Relaxed surfaces of LiScTe2 (P-3m1)

Miller indices refer to the conventional cell with roughly a = 4.1 Å, c = 7.1 Å. A slab's termination, or an adsorbate's site, needn't be the most stable one. Unless it was free, the lattice is the bulk crystal's, which may come from another functional.

A (10-12) slab (6 Li, 6 Sc and 12 Te atoms), relaxed in r2SCAN:
24
Lattice="4.1491 0 0 0 10.0208 0 0 0 28.1888" pbc="T T F"
Te 2.075 0.436 7.451
Sc 0 2.397 8.043
Te 2.075 4.438 8.005
Li 2.075 7.273 8.125
Te 0 7.843 9.951
Li 0 4.89 10.16
Sc 2.075 9.911 10.302
Te 0 1.916 10.825
Te 2.075 5.245 12.442
Li 2.075 2.277 12.924
Sc 0 7.265 12.859
Te 2.075 9.325 13.194
Te 0 2.699 14.995
Sc 2.075 4.76 15.33
Li 0 9.747 15.265
Te 0 6.779 15.747
Te 2.075 0.088 17.364
Sc 0 2.113 17.887
Li 2.075 7.134 18.029
Te 2.075 4.181 18.237
Li 0 4.752 20.064
Sc 2.075 9.628 20.145
Te 0 7.586 20.184
Te 0 1.567 20.738

A (0001) slab (4 Li, 4 Sc and 8 Te atoms), relaxed in r2SCAN:
16
Lattice="4.1491 0 0 0 7.1865 0 0 0 28.8673" pbc="T T F"
Li 0 7.18 7.971
Te 0 2.385 9.224
Te 2.075 5.988 9.238
Sc 2.075 3.548 10.879
Sc 0 0.05 11.013
Te 0 4.781 12.598
Te 2.075 1.211 12.685
Li 2.075 3.654 14.389
Li 0 7.125 14.478
Te 0 2.382 16.183
Te 2.075 5.999 16.27
Sc 2.075 3.543 17.855
Sc 0 0.046 17.989
Te 2.075 1.208 19.643
Te 0 4.792 19.629
Li 2.075 3.6 20.896

A (10-13) slab (14 Li, 14 Sc and 28 Te atoms), relaxed in r2SCAN:
56
Lattice="8.2982 0 0 2.0746 12.8442 0 0 0 28.576" pbc="T T F"
Te 4.15 3.134 7.639
Li 8.294 0.412 7.708
Te 8.298 3.128 7.677
Sc 2.107 4.885 8.654
Sc 6.191 4.887 8.654
Te 8.298 6.871 9.024
Te 4.148 6.907 9.061
Te 4.127 12.756 9.538
Te 8.32 12.757 9.539
Li 4.157 9.609 9.7
Li 8.292 9.566 9.699
Sc 4.149 1.862 10.215
Sc 8.298 1.907 10.388
Te 2.092 3.78 11.245
Te 6.206 3.781 11.246
Li 2.064 6.847 11.248
Li 6.234 6.854 11.243
Te 2.074 9.796 11.564
Te 6.224 9.805 11.565
Sc 4.142 11.762 12.315
Sc 8.305 11.76 12.315
Te 4.15 0.816 13.029
Te 8.298 0.822 13.109
Li 4.164 3.783 13.33
Li 8.281 3.81 13.343
Te 4.15 6.778 13.534
Te 8.298 6.776 13.532
Sc 2.075 8.711 14.288
Sc 6.224 8.711 14.288
Te 4.15 10.647 15.044
Te 8.298 10.645 15.042
Li 2.092 0.769 15.233
Li 6.209 0.796 15.246
Te 2.075 3.757 15.467
Te 6.223 3.762 15.547
Sc 4.142 5.663 16.261
Sc 8.306 5.661 16.261
Te 2.075 7.626 17.012
Te 6.223 7.617 17.011
Te 4.166 0.797 17.33
Te 8.281 0.799 17.331
Li 2.085 10.575 17.328
Li 6.214 10.569 17.333
Sc 2.075 2.672 18.188
Sc 6.224 2.716 18.361
Li 8.29 7.813 18.876
Li 4.156 7.857 18.877
Te 4.128 4.666 19.037
Te 8.32 4.667 19.038
Te 8.299 10.516 19.515
Te 4.149 10.552 19.552
Sc 2.042 12.537 19.922
Sc 6.257 12.535 19.922
Te 6.223 1.445 20.937
Te 2.075 1.45 20.899
Li 2.078 4.167 20.868

A (10-11) slab (10 Li, 10 Sc and 20 Te atoms), relaxed in r2SCAN:
40
Lattice="8.1232 0 0 -2.1193 8.023 0 0 0 30.8756" pbc="T T F"
Li 5.777 7.944 8.184
Te 4.363 3.291 8.624
Te 3.241 7.297 8.599
Sc 3.065 0.861 9.309
Te 0.512 2.301 9.29
Sc 2.038 4.774 9.252
Te -0.492 6.289 9.286
Li 6.007 1.676 10.449
Li 5.012 5.516 10.415
Te 2.349 4.907 12.042
Te 3.426 0.91 12.084
Sc -0.204 6.391 12.237
Sc 0.848 2.362 12.26
Te 6.478 3.86 12.524
Te 5.409 7.863 12.504
Li 3.893 3.187 13.876
Li 2.839 7.174 13.87
Te 1.274 2.483 15.148
Te 0.218 6.494 15.144
Sc 6.886 3.967 15.447
Sc 5.827 7.974 15.429
Te 5.435 1.435 15.727
Te 4.373 5.447 15.732
Li 2.816 0.731 17
Li 1.752 4.767 17.005
Te 0.232 0.058 18.352
Te -0.818 4.079 18.372
Sc 5.862 1.556 18.616
Sc 4.795 5.55 18.639
Te 3.283 3.008 18.792
Te 2.242 7.034 18.834
Li 0.703 2.242 20.427
Li -0.422 6.425 20.46
Te 6.198 1.617 21.586
Sc 3.645 3.057 21.567
Te 5.083 5.652 21.59
Sc 2.553 7.167 21.624
Te 2.347 0.627 22.251
Te 1.349 4.645 22.277
Li 6.937 3.997 22.691
